Relaxed structures from a DFT study of the reaction O-Hf(OEt)3* → O-HfH(OEt)2* + MeCH=O (β-hydride elimination; following O-H* + Hf(OEt)4 → O-Hf(OEt)3* + EtOH; the grafted Hf is bonded to one O and one OH of the surface) on α-cristobalite SiO2(101) with 4.9 single silanols per nm²

They can include metastable forms and reference structures, such as a clean host or a free molecule. Learned potentials proposed many of the starting structures, and made any amorphous part.

A slab (C4H26HfO66Si32), relaxed in r2SCAN+rVV10 with the first 40 atoms held:
129
Lattice="12.8567 0 0 -2.0524 12.6918 0 0 0 27.5" pbc="T T F"
H 7.08 2.814 6
H 3.353 5.987 6
H -0.375 9.16 6
H 8.755 12.333 6
H 1.73 0.184 6.474
H 10.859 3.357 6.474
H 7.132 6.53 6.474
H 3.405 9.703 6.474
O 5.86 1.102 7.332
O 2.133 4.275 7.332
O 11.262 7.448 7.332
O 7.535 10.621 7.332
Si 6.589 2.542 7.355
Si 2.862 5.715 7.355
Si -0.866 8.888 7.355
Si 8.264 12.061 7.355
Si 2.254 0.295 7.843
O 9.267 0.518 7.773
Si 11.383 3.467 7.843
O 5.539 3.691 7.773
Si 7.656 6.64 7.843
O 1.812 6.864 7.773
Si 3.929 9.813 7.843
O 10.941 10.037 7.773
O 0 2.816 7.898
O 9.129 5.989 7.898
O 5.402 9.162 7.898
O 1.675 12.335 7.898
Si 5.232 0.017 8.345
O 2.383 1.84 8.29
Si 1.505 3.19 8.345
O 11.512 5.013 8.29
Si 10.634 6.363 8.345
O 7.785 8.186 8.29
Si 6.907 9.536 8.345
O 4.058 11.358 8.29
O 7.806 2.577 8.414
O 4.078 5.75 8.414
O 0.351 8.923 8.414
O 9.481 12.096 8.414
Si 1.65 8.061 8.849
Si 9.107 1.72 8.852
O 10.407 2.677 8.865
Si 5.379 4.894 8.851
O 6.681 5.85 8.862
O 2.951 9.021 8.863
Si 10.782 11.237 8.854
O -0.776 12.196 8.863
O 5.223 0.679 9.818
O 1.52 3.834 9.822
O 10.653 7.004 9.824
O 6.915 10.188 9.824
O 1.458 7.44 10.326
O 8.929 1.144 10.354
O 5.206 4.324 10.353
O 10.603 10.658 10.352
O 5.469 8.525 11.238
O 1.712 11.734 11.248
Si 4.547 0.456 11.264
O 0.063 2.182 11.251
Si 0.844 3.602 11.262
O 9.198 5.354 11.257
Si 9.985 6.771 11.268
Si 6.261 9.934 11.273
O 3.56 1.674 11.642
O -0.177 4.812 11.586
O 8.969 7.982 11.598
O 5.236 11.13 11.647
Si 9.41 1.361 11.887
Si 5.675 4.554 11.886
Si 1.941 7.686 11.852
Si 11.09 10.868 11.886
O 3.412 7.071 12.109
O 2.069 9.259 12.147
O -0.303 10.253 12.142
O 10.875 0.752 12.158
O 7.138 3.928 12.16
O -1.656 12.439 12.246
O 9.513 2.926 12.261
O 5.81 6.12 12.251
O 5.749 0.473 12.356
Si 12.428 1.126 12.385
O 1.994 3.638 12.394
Si 8.687 4.306 12.389
O 11.143 6.799 12.397
Si 4.947 7.479 12.369
O 7.427 9.964 12.394
Si 1.255 10.638 12.368
Si -0.388 5.935 12.738
Si 8.752 9.104 12.749
Si 5.006 12.308 12.72
O 8.348 0.576 12.834
Si 3.33 2.81 12.788
O 4.611 3.801 12.838
O 0.888 6.925 12.821
O 10.024 10.098 12.834
O 5.14 8.164 13.833
O 1.615 11.218 13.81
O -0.189 1.785 13.856
O 8.922 4.968 13.861
H 0.718 1.759 14.193
O 3.01 2.176 14.235
H 6.376 2.197 14.24
H 9.835 4.942 14.182
O -0.74 5.22 14.159
H 6.025 8.106 14.215
O 8.413 8.389 14.171
O 4.613 11.659 14.193
H 8.804 7.526 14.343
H -0.289 4.396 14.371
H 5.002 10.815 14.456
H 3.772 1.832 14.771
H -1.178 11.997 15.08
C 6.24 1.956 15.299
O 5.116 1.087 15.43
Hf 2.526 11.882 15.416
H -0.814 10.312 15.477
H 7.14 1.433 15.639
H 5.128 3.743 15.755
H 6.879 3.899 15.944
C -1.17 11.261 15.887
C 6.029 3.227 16.091
H 10.661 11.123 16.235
H 3.537 10.6 16.307
O 1.041 11.926 16.584
C -0.28 11.726 17.022
H 5.931 3.012 17.157
H -0.652 12.667 17.442
H -0.268 10.987 17.831

A slab (C4H26HfO66Si32), relaxed in r2SCAN+rVV10 with the first 40 atoms held:
129
Lattice="12.8567 0 0 -2.0524 12.6918 0 0 0 27.5" pbc="T T F"
H 7.08 2.814 6
H 3.353 5.987 6
H -0.375 9.16 6
H 8.755 12.333 6
H 1.73 0.184 6.474
H 10.859 3.357 6.474
H 7.132 6.53 6.474
H 3.405 9.703 6.474
O 5.86 1.102 7.332
O 2.133 4.275 7.332
O 11.262 7.448 7.332
O 7.535 10.621 7.332
Si 6.589 2.542 7.355
Si 2.862 5.715 7.355
Si -0.866 8.888 7.355
Si 8.264 12.061 7.355
Si 2.254 0.295 7.843
O 9.267 0.518 7.773
Si 11.383 3.467 7.843
O 5.539 3.691 7.773
Si 7.656 6.64 7.843
O 1.812 6.864 7.773
Si 3.929 9.813 7.843
O 10.941 10.037 7.773
O 0 2.816 7.898
O 9.129 5.989 7.898
O 5.402 9.162 7.898
O 1.675 12.335 7.898
Si 5.232 0.017 8.345
O 2.383 1.84 8.29
Si 1.505 3.19 8.345
O 11.512 5.013 8.29
Si 10.634 6.363 8.345
O 7.785 8.186 8.29
Si 6.907 9.536 8.345
O 4.058 11.358 8.29
O 7.806 2.577 8.414
O 4.078 5.75 8.414
O 0.351 8.923 8.414
O 9.481 12.096 8.414
Si 1.645 8.061 8.844
Si 9.107 1.719 8.853
O 10.407 2.676 8.864
Si 5.378 4.894 8.853
O 6.681 5.848 8.864
O 2.952 9.015 8.866
Si 10.783 11.238 8.852
O -0.775 12.197 8.862
O 5.237 0.676 9.819
O 1.539 3.836 9.819
O 10.642 6.999 9.828
O 6.93 10.158 9.837
O 1.409 7.435 10.312
O 10.613 10.66 10.349
O 8.934 1.142 10.356
O 5.19 4.344 10.362
O 0.086 2.163 11.22
O 1.78 11.677 11.229
Si 4.583 0.416 11.269
Si 0.869 3.58 11.258
O 9.221 5.343 11.284
Si 10.004 6.763 11.288
O 5.517 8.488 11.283
Si 6.313 9.897 11.301
O -0.156 4.779 11.594
O 8.993 7.968 11.645
O 3.574 1.608 11.664
O 5.28 11.093 11.662
Si 1.933 7.639 11.825
Si 9.433 1.352 11.885
Si 5.672 4.531 11.897
Si -1.729 10.874 11.872
O 3.403 6.986 11.992
O 10.903 0.743 12.136
O 7.142 3.906 12.118
O -0.266 10.24 12.101
O 2.097 9.203 12.158
O -1.608 12.443 12.235
O 9.522 2.914 12.272
O 5.782 6.085 12.335
Si 1.294 10.595 12.347
O 5.788 0.436 12.357
Si 12.455 1.117 12.365
O 2.02 3.593 12.39
Si 8.683 4.289 12.395
O 11.184 6.778 12.391
Si 4.907 7.443 12.355
O 7.471 9.923 12.423
Si -0.368 5.897 12.749
Si 5.05 12.279 12.724
O 8.385 0.553 12.837
Si 3.344 2.755 12.796
O 4.629 3.741 12.843
O 0.917 6.88 12.83
Si 8.825 9.103 12.798
O 10.07 10.128 12.834
O -0.169 1.796 13.829
O 5.017 8.219 13.786
O 1.647 11.181 13.79
O 8.83 4.931 13.881
H 0.733 1.756 14.177
O 3.015 2.135 14.248
H 9.73 5.054 14.212
O -0.707 5.176 14.168
O 4.67 11.623 14.2
H 6.382 2.123 14.276
H -0.36 4.289 14.31
O 8.727 8.453 14.273
H 8.219 7.644 14.374
H 5.089 10.786 14.445
H 4.535 7.887 14.547
H 3.763 1.753 14.774
H -1.101 11.95 15.116
C 6.232 1.871 15.332
O 5.123 0.983 15.439
Hf 2.582 11.764 15.404
H -0.801 10.241 15.458
H 7.137 1.363 15.681
H 5.089 3.64 15.775
C -1.117 11.189 15.899
H 6.833 3.813 16.011
C 5.988 3.133 16.13
H 3.59 10.398 16.191
H 10.712 11.076 16.248
O 1.121 11.75 16.603
C -0.205 11.583 17.044
H 5.863 2.906 17.19
H -0.538 12.524 17.496
H -0.216 10.819 17.827

A slab (C4H26HfO66Si32), relaxed in r2SCAN+rVV10 with the first 40 atoms held:
129
Lattice="12.8567 0 0 -2.0524 12.6918 0 0 0 27.5" pbc="T T F"
H 7.08 2.814 6
H 3.353 5.987 6
H -0.375 9.16 6
H 8.755 12.333 6
H 1.73 0.184 6.474
H 10.859 3.357 6.474
H 7.132 6.53 6.474
H 3.405 9.703 6.474
O 5.86 1.102 7.332
O 2.133 4.275 7.332
O 11.262 7.448 7.332
O 7.535 10.621 7.332
Si 6.589 2.542 7.355
Si 2.862 5.715 7.355
Si -0.866 8.888 7.355
Si 8.264 12.061 7.355
Si 2.254 0.295 7.843
O 9.267 0.518 7.773
Si 11.383 3.467 7.843
O 5.539 3.691 7.773
Si 7.656 6.64 7.843
O 1.812 6.864 7.773
Si 3.929 9.813 7.843
O 10.941 10.037 7.773
O 0 2.816 7.898
O 9.129 5.989 7.898
O 5.402 9.162 7.898
O 1.675 12.335 7.898
Si 5.232 0.017 8.345
O 2.383 1.84 8.29
Si 1.505 3.19 8.345
O 11.512 5.013 8.29
Si 10.634 6.363 8.345
O 7.785 8.186 8.29
Si 6.907 9.536 8.345
O 4.058 11.358 8.29
O 7.806 2.577 8.414
O 4.078 5.75 8.414
O 0.351 8.923 8.414
O 9.481 12.096 8.414
Si 5.379 4.894 8.849
Si 1.65 8.062 8.849
Si 9.106 1.719 8.854
O 10.407 2.675 8.865
O 6.68 5.85 8.862
O 2.951 9.021 8.863
Si 10.78 11.237 8.853
O -0.776 12.194 8.863
O 5.229 0.677 9.819
O 1.521 3.82 9.83
O 10.66 7.01 9.821
O 6.915 10.189 9.824
O 5.202 4.322 10.347
O 1.459 7.44 10.325
O 10.588 10.653 10.347
O 8.928 1.146 10.36
O 9.221 5.337 11.234
O 5.467 8.526 11.232
O 1.715 11.728 11.232
Si 4.551 0.451 11.265
O 0.064 2.17 11.267
Si 0.854 3.585 11.277
Si 9.993 6.761 11.262
Si 6.263 9.933 11.273
O 3.565 1.668 11.64
O -0.161 4.801 11.603
O 8.965 7.96 11.597
O 5.241 11.129 11.654
Si 9.407 1.356 11.895
Si 5.68 4.553 11.876
Si 1.947 7.685 11.85
Si 11.084 10.852 11.878
O 7.148 3.932 12.132
O 3.416 7.07 12.106
O 2.076 9.26 12.145
O -0.304 10.234 12.107
O 10.871 0.741 12.163
O 5.817 6.12 12.241
O -1.661 12.42 12.248
O 9.514 2.92 12.277
Si 1.248 10.633 12.345
O 5.746 0.466 12.365
Si 12.426 1.107 12.394
O 2.001 3.611 12.413
Si 8.695 4.307 12.375
O 11.151 6.791 12.391
Si 4.953 7.477 12.364
O 7.432 9.952 12.391
Si -0.379 5.934 12.742
Si 8.752 9.084 12.746
Si 5.001 12.303 12.731
O 8.343 0.574 12.843
Si 3.349 2.796 12.796
O 4.617 3.803 12.828
O 0.894 6.928 12.821
O 10.028 10.073 12.83
O 8.926 4.997 13.836
O 5.15 8.16 13.828
O 1.581 11.227 13.788
O -0.193 1.75 13.872
H 0.715 1.724 14.205
O 3.058 2.156 14.245
H 9.836 4.963 14.164
O -0.735 5.237 14.171
H 6.037 8.108 14.205
O 8.412 8.368 14.169
O 4.609 11.64 14.2
H 8.77 7.486 14.317
H 6.919 2.4 14.379
H -0.258 4.436 14.411
H 5.008 10.796 14.45
H 3.811 1.813 14.791
H 5.835 3.501 15.236
H -1.187 11.776 15.159
C 6.617 2.751 15.367
H -0.806 10.066 15.397
Hf 2.505 11.721 15.44
O 5.021 0.943 15.589
H 7.477 3.23 15.838
C -1.166 10.968 15.894
C 6.123 1.6 16.213
H 3.569 10.404 16.208
H 10.669 10.789 16.235
H 6.935 0.879 16.375
O 1.047 11.578 16.636
C -0.27 11.333 17.062
H 5.8 1.958 17.197
H -0.644 12.231 17.567
H -0.251 10.524 17.8

A slab (C4H26HfO66Si32), relaxed in r2SCAN+rVV10 with the first 40 atoms held:
129
Lattice="12.8567 0 0 -2.0524 12.6918 0 0 0 27.5" pbc="T T F"
H 7.08 2.814 6
H 3.353 5.987 6
H -0.375 9.16 6
H 8.755 12.333 6
H 1.73 0.184 6.474
H 10.859 3.357 6.474
H 7.132 6.53 6.474
H 3.405 9.703 6.474
O 5.86 1.102 7.332
O 2.133 4.275 7.332
O 11.262 7.448 7.332
O 7.535 10.621 7.332
Si 6.589 2.542 7.355
Si 2.862 5.715 7.355
Si -0.866 8.888 7.355
Si 8.264 12.061 7.355
Si 2.254 0.294 7.843
O 9.266 0.518 7.774
Si 11.383 3.467 7.843
O 5.539 3.691 7.774
Si 7.656 6.64 7.843
O 1.812 6.864 7.774
Si 3.929 9.813 7.843
O 10.942 10.037 7.774
O 0 2.816 7.898
O 9.129 5.989 7.898
O 5.402 9.162 7.898
O 1.675 12.335 7.898
Si 5.232 0.017 8.345
O 2.383 1.84 8.29
Si 1.505 3.19 8.345
O 11.512 5.013 8.29
Si 10.634 6.363 8.345
O 7.785 8.186 8.29
Si 6.907 9.536 8.345
O 4.058 11.358 8.29
O 7.806 2.577 8.414
O 4.078 5.75 8.414
O 0.351 8.923 8.414
O 9.48 12.096 8.414
Si 1.645 8.062 8.844
Si 9.107 1.719 8.854
O 10.407 2.676 8.864
Si 5.378 4.895 8.854
O 6.681 5.849 8.864
O 2.952 9.015 8.867
Si 10.782 11.238 8.852
O -0.775 12.197 8.862
O 5.236 0.675 9.819
O 1.538 3.835 9.82
O 10.646 7.001 9.826
O 6.932 10.158 9.837
O 1.407 7.438 10.312
O 10.609 10.662 10.348
O 8.935 1.143 10.358
O 5.19 4.349 10.364
O 0.086 2.16 11.222
O 1.778 11.677 11.231
Si 4.582 0.415 11.269
Si 0.867 3.578 11.259
O 9.222 5.339 11.273
Si 10.003 6.76 11.282
O 5.513 8.489 11.28
Si 6.313 9.895 11.301
O -0.158 4.777 11.595
O 8.989 7.963 11.638
O 3.574 1.609 11.662
O 5.283 11.093 11.66
Si 1.93 7.64 11.826
Si 9.43 1.353 11.888
Si 5.669 4.536 11.9
Si -1.735 10.871 11.873
O 3.399 6.987 11.991
O 10.899 0.745 12.143
O 7.14 3.915 12.125
O -0.271 10.238 12.098
O 2.092 9.205 12.162
O -1.613 12.44 12.238
O 9.517 2.915 12.278
O 5.776 6.09 12.344
Si 1.287 10.596 12.349
O 5.788 0.435 12.357
Si 12.453 1.116 12.368
O 2.019 3.592 12.39
Si 8.683 4.293 12.392
O 11.18 6.776 12.388
Si 4.902 7.448 12.356
O 7.471 9.917 12.424
Si -0.373 5.896 12.748
Si 5.048 12.276 12.724
O 8.382 0.553 12.838
Si 3.342 2.755 12.796
O 4.626 3.742 12.843
O 0.913 6.879 12.828
Si 8.823 9.093 12.796
O 10.064 10.123 12.832
O -0.167 1.795 13.832
O 5.005 8.237 13.78
O 1.634 11.183 13.793
O 8.846 4.952 13.872
H 0.737 1.755 14.177
O 3.014 2.134 14.247
H 9.75 5.047 14.201
O -0.716 5.178 14.167
O 4.666 11.614 14.196
H 6.377 2.128 14.279
H -0.361 4.295 14.317
H 8.325 7.558 14.338
O 8.724 8.429 14.265
H 5.071 10.766 14.429
H 4.561 7.887 14.555
H 3.762 1.744 14.769
H -1.118 11.865 15.157
C 6.227 1.865 15.333
O 5.12 0.974 15.429
Hf 2.584 11.753 15.403
H -0.771 10.173 15.533
H 7.134 1.355 15.677
H 5.081 3.628 15.792
H 6.826 3.801 16.035
C -1.102 11.122 15.958
C 5.98 3.118 16.143
H 3.591 10.378 16.175
H 10.735 10.994 16.327
O 1.136 11.737 16.617
C -0.182 11.564 17.078
H 5.854 2.879 17.2
H -0.524 12.513 17.507
H -0.171 10.823 17.884

A slab (C4H26HfO66Si32), relaxed in r2SCAN+rVV10 with the first 40 atoms held:
129
Lattice="12.8567 0 0 -2.0524 12.6918 0 0 0 27.5" pbc="T T F"
H 7.08 2.814 6
H 3.353 5.987 6
H -0.375 9.16 6
H 8.755 12.333 6
H 1.73 0.184 6.474
H 10.859 3.357 6.474
H 7.132 6.53 6.474
H 3.405 9.703 6.474
O 5.86 1.102 7.332
O 2.133 4.275 7.332
O 11.262 7.448 7.332
O 7.535 10.621 7.332
Si 6.589 2.542 7.355
Si 2.862 5.715 7.355
Si -0.866 8.888 7.355
Si 8.264 12.061 7.355
Si 2.254 0.294 7.843
O 9.266 0.518 7.774
Si 11.383 3.467 7.843
O 5.539 3.691 7.774
Si 7.656 6.64 7.843
O 1.812 6.864 7.774
Si 3.929 9.813 7.843
O 10.942 10.037 7.774
O 0 2.816 7.898
O 9.129 5.989 7.898
O 5.402 9.162 7.898
O 1.675 12.335 7.898
Si 5.232 0.017 8.345
O 2.383 1.84 8.29
Si 1.505 3.19 8.345
O 11.512 5.013 8.29
Si 10.634 6.363 8.345
O 7.785 8.186 8.29
Si 6.907 9.536 8.345
O 4.058 11.358 8.29
O 7.806 2.577 8.414
O 4.078 5.75 8.414
O 0.351 8.923 8.414
O 9.48 12.096 8.414
Si 1.645 8.062 8.846
Si 9.107 1.719 8.854
O 10.407 2.675 8.865
Si 5.378 4.895 8.854
O 6.681 5.848 8.863
O 2.952 9.014 8.866
Si 10.782 11.238 8.852
O -0.775 12.196 8.862
O 5.231 0.666 9.823
O 1.541 3.834 9.821
O 10.648 7.001 9.825
O 6.938 10.159 9.836
O 1.406 7.445 10.317
O 10.605 10.661 10.347
O 8.931 1.147 10.358
O 5.192 4.352 10.366
O 0.09 2.156 11.22
Si 4.582 0.413 11.277
Si 0.87 3.575 11.259
O 9.223 5.336 11.266
Si 10.003 6.758 11.28
O 5.509 8.489 11.268
Si 6.313 9.894 11.295
O 1.775 11.677 11.261
O -0.159 4.772 11.594
O 8.987 7.96 11.634
O 5.284 11.096 11.646
O 3.58 1.613 11.666
Si 1.925 7.643 11.833
Si 9.429 1.354 11.888
Si 5.668 4.544 11.902
Si -1.742 10.867 11.873
O 3.396 6.992 11.995
O 10.9 0.748 12.135
O 7.139 3.923 12.129
O -0.279 10.232 12.096
O 2.085 9.204 12.183
O -1.616 12.436 12.24
O 9.514 2.915 12.281
O 5.775 6.098 12.345
O 5.793 0.435 12.358
Si 12.454 1.114 12.365
O 2.018 3.59 12.395
Si 8.684 4.297 12.391
O 11.178 6.771 12.388
Si 4.899 7.457 12.353
O 7.464 9.912 12.424
Si 1.274 10.593 12.372
Si -0.375 5.89 12.748
Si 5.053 12.273 12.717
O 8.386 0.55 12.839
Si 3.346 2.759 12.798
O 4.627 3.751 12.846
O 0.91 6.873 12.831
Si 8.816 9.086 12.794
O 10.054 10.121 12.83
O -0.17 1.797 13.829
O 5.007 8.259 13.769
O 1.593 11.173 13.827
O 8.853 4.961 13.868
H 0.729 1.736 14.181
H 9.758 5.045 14.197
O -0.72 5.165 14.163
O 4.678 11.591 14.183
O 3.028 2.135 14.252
H 6.393 2.146 14.274
H -0.373 4.276 14.301
H 8.361 7.519 14.316
O 8.709 8.413 14.258
H 5.071 10.731 14.391
H 4.556 7.928 14.549
H 3.781 1.724 14.749
C 6.246 1.846 15.318
O 5.152 0.937 15.381
Hf 2.623 11.715 15.402
H 7.16 1.338 15.645
H 5.071 3.572 15.839
H 6.812 3.769 16.083
H 3.638 10.309 16.11
C 5.98 3.067 16.17
O 1.291 11.742 16.738
H 2.064 1.395 16.898
H 5.862 2.791 17.219
H -0.676 11.701 17.261
C 0.277 12.082 17.646
C 2.263 0.89 17.846
H 3.209 1.266 18.239
H 1.468 1.147 18.549
H 0.474 11.574 18.596
